Relaxed point defects in ZrPbO4 (P2/c)

Each is one defect in a periodic cell, named by the atoms that it adds and removes. Nearby atoms may have rearranged, and its site needn't be the most stable one. Unless it was free, the lattice is the bulk crystal's, which may come from another functional.

Pb in place of one Zr atom (O64Pb17Zr15, charge -1, atomic moments summing to 0.9 μB), loosely relaxed in r2SCAN:
96
Lattice="9.9986 -5.8835 0.0575 -9.9986 -5.8835 -0.0575 0.0329 -5.8835 -10.7184" pbc="T T T"
O -1.277 -15.202 -10.393
O -6.065 -12.35 -10.365
O -1.076 -12.302 -10.358
O -1.118 -6.474 -10.4
O 3.927 -12.338 -10.328
O -6.306 -9.461 -10.318
O -1.304 -9.452 -10.299
O 3.69 -9.461 -10.254
Pb 0.029 -16.572 -9.381
Pb -2.484 -13.628 -9.406
Pb 2.539 -13.631 -9.354
Zr -4.985 -10.723 -9.403
Zr 0.029 -10.716 -9.381
Zr 5.039 -10.723 -9.358
Pb -2.468 -7.761 -9.394
Pb 2.525 -7.762 -9.367
O -3.633 -9.462 -8.509
O 1.363 -9.454 -8.463
O 1.335 -15.205 -8.365
O -3.874 -12.335 -8.433
O 1.135 -12.305 -8.405
O 6.12 -12.35 -8.395
O 6.36 -9.464 -8.442
O 1.174 -6.476 -8.359
O -6.06 -11.195 -7.688
O -1.083 -11.2 -7.673
O -1.325 -14.073 -7.598
O 3.921 -11.19 -7.645
O -6.271 -8.199 -7.632
O -1.295 -8.215 -7.623
O 3.702 -8.206 -7.583
O -1.135 -5.35 -7.615
Zr 0.045 -12.833 -6.72
Pb -7.471 -9.897 -6.717
Pb -2.479 -9.902 -6.725
Pb 2.525 -9.894 -6.688
Zr -4.978 -6.913 -6.729
Zr 0.014 -6.942 -6.676
Zr 5.018 -6.93 -6.676
Pb 7.521 -9.881 -6.647
O -3.876 -11.199 -5.759
O -3.645 -8.197 -5.842
O 1.351 -8.207 -5.784
O 1.347 -14.073 -5.74
O 1.127 -11.195 -5.741
O 6.117 -11.186 -5.696
O 6.339 -8.199 -5.746
O 1.114 -5.326 -5.7
O -1.084 -12.348 -5.007
O -1.307 -9.451 -4.96
O -6.084 -6.457 -5.016
O -1.092 -6.46 -4.983
O 3.899 -6.464 -4.964
O -6.302 -9.451 -4.933
O 3.684 -9.451 -4.908
O -1.315 -3.569 -4.908
Pb -2.502 -7.761 -4.052
Zr -4.986 -10.746 -4.05
Zr 0.01 -10.727 -4.037
Zr 5.011 -10.722 -3.992
Pb -7.473 -7.761 -4.049
Pb 2.5 -7.759 -4.001
Pb 7.522 -7.761 -3.981
Zr 0.012 -4.844 -4.006
O -3.668 -9.456 -3.166
O 1.117 -12.342 -3.058
O 1.337 -9.452 -3.135
O 6.34 -9.455 -3.077
O -3.896 -6.46 -3.085
O 1.331 -3.568 -3.086
O 1.109 -6.462 -3.033
O 6.12 -6.468 -3.022
O -1.092 -11.209 -2.342
O -6.334 -8.196 -2.257
O -1.325 -8.19 -2.299
O -6.091 -5.302 -2.344
O -1.104 -5.312 -2.3
O 3.902 -5.314 -2.281
O -1.329 -2.322 -2.254
O 3.68 -8.196 -2.235
Pb -2.502 -9.898 -1.379
Zr -4.999 -6.914 -1.37
Pb -2.501 -4.01 -1.352
Zr 0.01 -1.059 -1.365
Pb 2.5 -9.883 -1.339
Zr -0.021 -6.949 -1.321
Zr 5.005 -6.93 -1.307
Pb 2.501 -4.02 -1.318
O -3.708 -8.207 -0.47
O 1.159 -11.234 -0.427
O 1.347 -8.191 -0.439
O 6.318 -8.209 -0.399
O -3.895 -5.311 -0.395
O 1.108 -5.316 -0.369
O 6.088 -5.314 -0.35
O 1.317 -2.333 -0.417
